Relaxed point defects in MgHfBeS4 (Pnma)

Each is one defect in a periodic cell, named by the atoms that it adds and removes. Nearby atoms may have rearranged, and its site needn't be the most stable one. Unless it was free, the lattice is the bulk crystal's, which may come from another functional.

Li in place of one Be atom (Be15Hf16LiMg16S64, charge -1), loosely relaxed in r2SCAN:
112
Lattice="0 -7.2896 -11.7487 0 7.2896 -11.7487 12.5468 -7.2896 0" pbc="T T T"
Hf 9.604 -5.467 -20.686
Mg 6.266 -3.65 -20.545
Hf 2.965 -1.779 -20.52
S 7.445 -5.468 -19.26
S 10.45 -7.424 -19.209
S 10.45 -3.511 -19.209
S 0.833 -1.812 -19.223
S 4.157 -3.493 -18.987
S 4.155 -0.139 -18.979
S 7.096 -1.817 -18.938
S 1.175 1.822 -18.764
Be 5.158 -1.818 -18.063
Hf 9.255 -1.832 -17.72
Hf 3.318 -5.469 -17.571
Mg 0.014 -3.638 -17.626
Mg 0.024 -0.004 -17.566
Mg 0.024 3.648 -17.565
Be 7.377 -5.468 -17.21
S 11.368 -9.113 -16.307
S 8.389 -7.142 -16.275
S 5.457 -5.467 -16.306
S 8.389 -3.794 -16.275
S 2.121 -3.792 -16.051
S 11.727 -5.468 -15.954
S 5.098 -1.819 -16.007
S 2.132 0.132 -15.976
Be 1.115 -5.468 -15.138
Be 1.115 1.822 -15.09
Hf 9.567 -5.467 -14.756
Mg 6.279 -7.289 -14.697
Mg 6.278 -3.646 -14.697
Mg 6.27 0.007 -14.684
Hf 2.996 -1.846 -14.587
Be 11.441 -9.1 -14.252
Be 11.441 -1.835 -14.252
S 10.423 -10.774 -13.351
S 7.453 -5.467 -13.364
S 0.821 -1.821 -13.369
S 10.424 -0.161 -13.351
S 7.462 1.822 -13.362
S 0.822 5.466 -13.369
S 10.434 -7.434 -13.321
S 10.434 -3.502 -13.321
S 7.106 -9.113 -13.086
S 4.207 -7.416 -13.121
S 1.19 -5.468 -13.089
S 4.208 -3.521 -13.119
S 7.106 -1.822 -13.086
S 4.17 -0.158 -13.082
S 4.169 3.802 -13.082
S 1.179 1.822 -13.042
Be 5.185 -9.1 -12.177
Be 5.185 -1.835 -12.176
Mg 12.544 -10.933 -11.775
Hf 9.244 -9.123 -11.821
Hf 9.245 -1.811 -11.821
Mg 0.004 -0.007 -11.742
Hf 3.298 1.821 -11.653
Mg 0.004 3.651 -11.742
Hf 3.267 -5.47 -11.647
Be 7.361 -5.468 -11.308
Be 7.367 1.822 -11.303
S 11.504 -12.757 -10.371
S 8.343 -11.06 -10.381
S 11.367 -9.113 -10.433
S 8.379 -7.143 -10.392
S 5.442 -5.468 -10.411
S 8.379 -3.792 -10.392
S 11.367 -1.822 -10.434
S 8.343 0.125 -10.381
S 5.439 1.822 -10.419
S 2.157 -7.269 -10.303
S 2.157 -3.665 -10.308
S 2.105 0.149 -10.158
S 2.105 3.495 -10.158
S 5.121 -9.12 -10.118
S 11.72 -5.468 -10.135
S 5.122 -1.816 -10.118
Li 0.999 -5.464 -9.242
Be 1.102 1.822 -9.243
Hf 9.567 -5.467 -8.893
Mg 6.264 -7.286 -8.804
Mg 6.264 -3.649 -8.804
Hf 2.965 -1.867 -8.772
Mg 6.267 0.003 -8.796
Be 11.462 -9.125 -8.375
Be 11.462 -1.81 -8.375
S 10.444 -7.441 -7.464
S 7.453 -5.468 -7.49
S 10.444 -3.494 -7.464
S 0.833 -1.833 -7.474
S 4.156 -3.506 -7.23
S 7.097 -1.83 -7.189
S 4.158 -0.152 -7.238
S 1.178 1.822 -7.188
Be 5.159 -1.827 -6.314
Hf 9.256 -1.813 -5.971
Mg 0.014 -0.007 -5.877
Hf 3.253 -5.468 -5.771
Be 7.363 -5.468 -5.43
S 11.368 -9.112 -4.558
S 8.387 -7.146 -4.527
S 5.452 -5.467 -4.528
S 8.387 -3.789 -4.527
S 11.727 -5.468 -4.27
S 5.098 -1.827 -4.258
S 2.121 0.146 -4.301
S 2.131 -3.778 -4.228
Hf 9.57 -5.467 -3.027
Mg 6.27 -3.652 -2.935
Hf 2.995 -1.801 -2.838
Mg -0.001 -0.002 -0.025

Li in place of one Be atom (Be15Hf16LiMg16S64, charge +1), loosely relaxed in r2SCAN:
112
Lattice="0 -7.2896 -11.7487 0 7.2896 -11.7487 12.5468 -7.2896 0" pbc="T T T"
Hf 9.564 -5.498 -20.712
Mg 6.258 -3.672 -20.583
Hf 3.027 -1.912 -20.376
S 1.557 1.45 -19.54
S 7.443 -5.469 -19.26
S 10.475 -7.438 -19.235
S 10.512 -3.54 -19.204
S 0.828 -1.936 -19.223
S 7.148 -1.866 -18.985
S 4.205 -3.544 -18.924
S 4.292 -0.239 -18.902
Be 5.265 -1.891 -18.014
Hf 9.243 -1.835 -17.712
Mg 0.037 -0.1 -17.69
Hf 3.304 -5.523 -17.516
Mg 12.462 -3.503 -17.394
Be 7.376 -5.488 -17.208
S 11.368 -9.134 -16.329
S 8.389 -7.157 -16.276
S 5.459 -5.486 -16.282
S 8.408 -3.809 -16.29
S 11.752 -5.519 -16.135
S 2.126 0.123 -16.14
S 2.121 -3.837 -16.007
S 5.129 -1.858 -15.972
Be 1.122 1.781 -15.187
Be 1.118 -5.513 -15.08
Hf 9.589 -5.489 -14.784
Mg 6.26 -7.294 -14.67
Mg 6.308 -3.67 -14.682
Mg 6.291 -0.024 -14.675
Hf 2.976 -1.83 -14.635
Be 11.435 -9.102 -14.281
Be 11.431 -1.815 -14.206
S 10.408 -10.768 -13.365
S 7.477 -5.487 -13.385
S 0.82 -1.815 -13.406
S 7.443 1.821 -13.38
S 10.442 -7.432 -13.341
S 10.442 -3.522 -13.344
S 10.393 -0.15 -13.33
S 0.813 5.476 -13.34
S 7.069 -9.098 -13.065
S 4.189 -3.518 -13.109
S 7.108 -1.841 -13.078
S 4.156 -0.163 -13.117
S 1.184 1.812 -13.113
S 4.157 3.767 -13.125
S 4.06 -7.445 -13.006
S 1.21 -5.528 -13.002
Be 5.137 -9.116 -12.186
Be 5.184 -1.823 -12.187
Mg 12.51 -10.941 -11.85
Hf 9.228 -9.123 -11.829
Hf 9.247 -1.831 -11.828
Mg 0.01 -0.007 -11.766
Mg 12.404 0.046 -11.754
Mg 0.002 3.624 -11.769
Hf 3.28 1.811 -11.681
Hf 3.285 -5.309 -11.577
Be 7.393 -5.474 -11.326
Be 7.355 1.818 -11.321
S 8.331 -11.056 -10.395
S 11.365 -9.119 -10.436
S 8.392 -7.151 -10.401
S 5.47 -5.475 -10.427
S 8.394 -3.799 -10.402
S 2.117 -3.528 -10.353
S 11.391 -1.831 -10.442
S 8.341 0.115 -10.401
S 5.428 1.815 -10.442
S 11.515 -12.709 -10.317
S 2.096 0.167 -10.16
S 2.117 3.513 -10.169
S 5.039 -9.099 -10.128
S 11.731 -5.473 -10.149
S 5.142 -1.81 -10.127
S 2.139 -6.859 -9.548
Be 1.1 1.843 -9.24
Hf 9.582 -5.462 -8.906
Mg 6.3 -7.308 -8.822
Li 0.249 -4.073 -8.805
Mg 6.302 -3.642 -8.811
Hf 3.013 -1.82 -8.799
Mg 6.276 0.01 -8.797
Be 11.426 -9.064 -8.375
Be 11.455 -1.855 -8.387
S 7.465 -5.481 -7.51
S 10.434 -3.516 -7.462
S 0.826 -1.941 -7.475
S 10.451 -7.432 -7.445
S 4.18 -3.492 -7.245
S 7.101 -1.825 -7.189
S 4.168 -0.147 -7.226
S 1.186 1.79 -7.181
Be 5.174 -1.812 -6.303
Hf 9.261 -1.811 -5.978
Mg 12.543 -7.289 -5.879
Hf 3.429 -5.512 -5.857
Mg 12.539 -3.699 -5.841
Be 7.403 -5.477 -5.46
S 5.473 -5.48 -4.559
S 11.32 -9.023 -4.502
S 8.383 -7.156 -4.536
S 8.381 -3.792 -4.537
S 2.105 -3.856 -4.413
S 2.095 0.105 -4.285
S 11.736 -5.487 -4.218
S 5.075 -1.826 -4.236
Hf 9.55 -5.457 -3.039
Mg 6.291 -3.629 -2.934
Hf 2.982 -1.82 -2.816
